Relaxed structures: Ni on CdSe(000-1)

The contact is strained to fit the semiconductor's face, in one or more orientations, and the learned potential PET-MAD chose the terminations. DFT then relaxed each cell, with the semiconductor's middle held.

A periodic cell with two interfaces (Cd20Ni60Se25), relaxed in r2SCAN:
105
Lattice="6.5192 3.7639 0 -6.5192 3.7639 0 2.2093 1.2596 39.2388" pbc="T T T"
Cd 2.173 1.255 1.332
Cd 0 5.019 1.332
Cd 4.346 5.018 1.332
Se -2.173 3.764 2.212
Se 2.173 3.764 2.212
Se 6.519 3.764 2.212
Cd -2.173 3.764 4.877
Cd 2.173 3.764 4.877
Cd 6.519 3.764 4.877
Se 2.173 1.255 5.757
Se 0 5.019 5.757
Se 4.346 5.018 5.757
Cd -4.465 4.938 8.42
Cd 4.469 4.954 8.421
Cd -0.011 5.153 8.422
Se 2.172 3.759 9.144
Se -2.177 3.759 9.208
Se 6.516 3.76 9.48
Cd 2.159 3.752 11.738
Cd -2.179 3.751 11.81
Se 1.921 1.125 12.403
Se 4.557 4.853 12.409
Se 0.006 5.281 12.405
Ni 2.871 2.48 14.219
Ni -3.617 3.747 14.247
Ni 0.728 3.779 14.216
Ni 2.928 4.984 14.212
Ni 0.681 1.251 14.319
Ni -1.45 2.496 14.251
Ni 5.086 3.699 14.323
Ni -1.444 4.998 14.253
Ni 0.762 6.291 14.325
Ni 1.441 2.514 16.232
Ni -0.723 3.737 16.225
Ni 3.611 3.726 16.231
Ni -2.88 5.008 16.223
Ni 1.481 4.999 16.228
Ni 3.615 6.263 16.221
Ni 5.792 5.003 16.264
Ni -0.719 6.249 16.266
Ni 1.457 7.522 16.263
Ni 2.174 1.248 18.237
Ni -0.005 2.496 18.221
Ni -2.175 3.748 18.203
Ni 2.169 3.749 18.217
Ni 0.008 4.992 18.234
Ni 4.337 5.002 18.233
Ni -2.178 6.254 18.225
Ni 2.17 6.254 18.217
Ni -0.001 7.515 18.225
Ni 0.722 1.238 20.22
Ni -1.449 2.495 20.216
Ni 2.898 2.495 20.217
Ni 0.728 3.744 20.219
Ni 5.069 3.748 20.208
Ni -3.616 3.75 20.197
Ni -1.45 5 20.206
Ni 2.9 4.997 20.209
Ni 0.722 6.258 20.21
Ni 1.436 2.493 22.211
Ni -0.721 3.739 22.205
Ni 3.622 3.743 22.197
Ni -2.897 5.007 22.192
Ni 1.448 5.008 22.194
Ni 5.793 5.014 22.206
Ni -0.729 6.257 22.189
Ni 3.609 6.258 22.19
Ni 1.452 7.51 22.194
Ni -2.185 3.754 24.14
Ni 2.18 3.761 24.148
Ni -0.008 7.508 24.144
Ni -4.333 4.997 24.161
Ni -0.004 5.011 24.159
Ni 4.329 5.002 24.159
Ni -2.182 6.257 24.193
Ni 2.151 6.263 24.223
Ni -0.018 2.495 24.3
Ni 5.146 3.854 26.121
Ni -1.376 4.877 26.133
Ni 3.726 6.283 26.12
Ni 2.697 2.515 26.205
Ni 1.31 4.731 26.21
Ni 1.284 7.815 26.216
Se 0.332 2.524 26.561
Se -3.24 4.37 27.449
Se 3.338 4.439 27.446
Se 0.019 6.247 27.423
Cd -4.267 4.999 29.936
Cd 4.347 5.004 29.942
Cd 0.034 5.075 29.917
Se 0.041 2.522 30.675
Se 4.383 2.518 30.849
Se 2.206 6.278 30.849
Cd 0.036 2.514 33.482
Cd -2.137 6.278 33.482
Cd 2.209 6.278 33.482
Se -4.31 5.023 34.362
Se 0.036 5.023 34.362
Se 4.382 5.023 34.362
Cd -4.31 5.023 37.027
Cd 0.036 5.023 37.027
Cd 4.382 5.023 37.027
Se 0.036 2.514 37.906
Se 4.382 2.514 37.906
Se 2.209 6.278 37.906

A periodic cell with two interfaces (Cd28Ni91Se31), relaxed in r2SCAN:
150
Lattice="8.6923 0 0 4.3461 7.5277 0 4.1759 3.1961 40.1365" pbc="T T T"
Cd 2.173 1.255 1.332
Cd 6.519 1.255 1.332
Cd 4.346 5.019 1.332
Cd 8.692 5.019 1.332
Se 6.519 3.764 2.212
Se 10.865 3.764 2.212
Se 8.692 7.528 2.212
Se 13.038 7.528 2.212
Cd 6.519 3.764 4.877
Cd 10.865 3.764 4.877
Cd 8.692 7.528 4.877
Cd 13.038 7.528 4.877
Se 2.173 1.255 5.757
Se 6.519 1.255 5.757
Se 4.346 5.018 5.757
Se 8.692 5.018 5.757
Cd 6.52 1.248 8.344
Cd 2.284 1.226 8.434
Cd 8.618 4.919 8.436
Cd 4.301 5.114 8.435
Se 10.864 3.752 9.25
Se 6.394 3.71 9.291
Se 8.797 7.436 9.287
Se 13.061 7.649 9.29
Cd 6.064 3 11.868
Cd 10.865 3.734 11.882
Cd 9.562 7.492 11.864
Cd 12.61 8.27 11.868
Se 2.555 1.019 12.31
Se 8.324 4.764 12.308
Se 4.32 5.438 12.314
Ni 6.517 1.224 13.897
Ni 2.503 2.388 14.224
Ni 7.209 3.543 14.195
Ni 9.526 4.12 14.224
Ni 11.859 4.7 14.232
Ni 12.525 6.992 14.192
Ni 8.505 8.193 14.189
Ni 8.844 1.791 14.266
Ni 4.863 2.959 14.263
Ni 5.537 5.268 14.272
Ni 7.846 5.883 14.276
Ni 10.182 6.456 14.265
Ni 6.16 7.579 14.277
Ni 5.191 1.617 16.2
Ni 7.511 2.187 16.205
Ni 9.859 2.777 16.247
Ni 3.505 3.354 16.243
Ni 10.528 5.091 16.245
Ni 11.192 7.422 16.199
Ni 5.853 3.921 16.264
Ni 8.184 4.514 16.275
Ni 12.87 5.673 16.275
Ni 6.514 6.25 16.275
Ni 8.86 6.839 16.262
Ni 13.523 7.986 16.262
Ni 7.184 8.564 16.274
Ni 3.846 2.014 18.274
Ni 6.185 2.586 18.273
Ni 8.518 3.168 18.276
Ni 10.861 3.751 18.267
Ni 4.508 4.327 18.285
Ni 6.847 4.904 18.286
Ni 9.192 5.488 18.289
Ni 11.527 6.074 18.276
Ni 5.174 6.649 18.29
Ni 7.522 7.227 18.285
Ni 9.862 7.812 18.263
Ni 12.188 8.383 18.267
Ni 14.536 8.964 18.29
Ni 8.857 1.832 20.307
Ni 11.196 2.414 20.307
Ni 4.844 2.992 20.311
Ni 7.182 3.567 20.312
Ni 9.524 4.15 20.307
Ni 11.865 4.73 20.307
Ni 5.511 5.309 20.314
Ni 7.851 5.886 20.309
Ni 10.193 6.467 20.311
Ni 12.531 7.045 20.312
Ni 6.179 7.623 20.315
Ni 8.524 8.204 20.302
Ni 10.862 8.782 20.306
Ni 7.519 2.229 22.335
Ni 9.86 2.813 22.331
Ni 3.508 3.391 22.336
Ni 5.847 3.97 22.346
Ni 8.184 4.548 22.339
Ni 10.527 5.128 22.341
Ni 6.516 6.287 22.335
Ni 8.856 6.865 22.337
Ni 11.195 7.444 22.335
Ni 13.535 8.021 22.348
Ni 7.184 8.603 22.338
Ni 9.524 9.182 22.335
Ni 12.866 5.706 22.354
Ni 3.843 2.053 24.358
Ni 6.188 2.625 24.378
Ni 8.523 3.207 24.353
Ni 10.862 3.792 24.375
Ni 4.519 4.374 24.385
Ni 6.849 4.943 24.377
Ni 9.188 5.525 24.376
Ni 11.535 6.096 24.382
Ni 13.865 6.684 24.385
Ni 7.521 7.261 24.358
Ni 9.862 7.841 24.361
Ni 12.206 8.419 24.377
Ni 14.544 9.006 24.376
Ni 11.194 2.418 26.416
Ni 4.884 3.011 26.366
Ni 7.171 3.593 26.403
Ni 9.531 4.198 26.396
Ni 11.87 4.768 26.428
Ni 5.508 5.334 26.437
Ni 7.88 5.924 26.407
Ni 10.172 6.468 26.369
Ni 12.541 7.069 26.436
Ni 6.175 7.69 26.366
Ni 8.523 8.233 26.382
Ni 10.847 8.829 26.409
Ni 13.22 9.382 26.396
Se 8.53 3.214 28.23
Se 3.645 3.351 28.235
Se 6.523 6.464 28.234
Se 11.065 7.394 28.234
Cd 4.186 3.204 30.857
Cd 8.533 3.207 30.901
Cd 6.362 6.965 30.863
Cd 10.714 6.968 30.863
Se 6.344 4.442 31.724
Se 10.7 4.476 31.725
Se 8.535 8.221 31.7
Se 12.899 8.22 31.724
Cd 6.349 4.451 34.38
Cd 10.695 4.451 34.38
Cd 8.522 8.215 34.38
Cd 12.868 8.215 34.38
Se 4.176 3.196 35.26
Se 8.522 3.196 35.26
Se 6.349 6.96 35.26
Se 10.695 6.96 35.26
Cd 4.176 3.196 37.924
Cd 8.522 3.196 37.924
Cd 6.349 6.96 37.924
Cd 10.695 6.96 37.924
Se 6.349 4.451 38.804
Se 10.695 4.451 38.804
Se 8.522 8.215 38.804
Se 12.868 8.215 38.804
